Relaxed crystal structures

Ni2SbP3 (Pc), relaxed in r2SCAN:
{"group": "Pc", "cell": {"a": 6.794, "b": 5.793, "c": 5.852, "beta": 117.4}, "sites": [["Ni", "2a", 0.223, 0.2492, 0.984], ["Ni", "2a", 0.6704, 0.7275, 0.9595], ["P", "2a", 0.1871, 0.1153, 0.3262], ["P", "2a", 0.2597, 0.3838, 0.6388], ["P", "2a", 0.6227, 0.6017, 0.2765], ["Sb", "2a", 0.7627, 0.8877, 0.6417]]}

Cs2Ni3Sb4 (Cmcm), relaxed in r2SCAN:
{"group": "Cmcm", "cell": {"a": 8.083, "b": 13.85, "c": 9.774}, "sites": [["Cs", "4c", 0.5, 0.0757, 0.25], ["Cs", "4c", 0, 0.0505, 0.25], ["Ni", "4c", 0, 0.2999, 0.25], ["Ni", "8f", 0, 0.246, 0.0005], ["Sb", "16h", 0.2461, 0.335, 0.0915]]}

Hf3Ni3Sb2As2 (I213), relaxed in r2SCAN:
{"group": "I2_13", "cell": {"a": 8.821}, "sites": [["Hf", "12b", 0.3672, 0, 0.25], ["Ni", "12b", 0.8839, 0, 0.25], ["As", "8a", 0.0802, 0.0802, 0.0802], ["Sb", "8a", 0.3331, 0.3331, 0.3331]]}

KSrNiSb (Pnma), relaxed in r2SCAN:
{"group": "Pbnm", "cell": {"a": 10.385, "b": 7.634, "c": 5.887}, "sites": [["K", "4c", 0.2609, 0.0484, 0.25], ["Sr", "4c", 0.6006, 0.202, 0.25], ["Ni", "4a", 0, 0, 0], ["Sb", "4c", -0.0663, 0.2492, 0.25]]}

Hf3Ni3SbAs3 (R3c), relaxed in r2SCAN:
{"group": "R3c", "cell": {"a": 12.431, "c": 7.405}, "sites": [["Hf", "18b", 0.8246, 0.0382, 0.4167], ["Ni", "18b", 0.1717, 0.2105, 0.074], ["Sb", "6a", 0, 0, 0.1648], ["As", "18b", 0.8842, 0.2695, 0.6033]]}
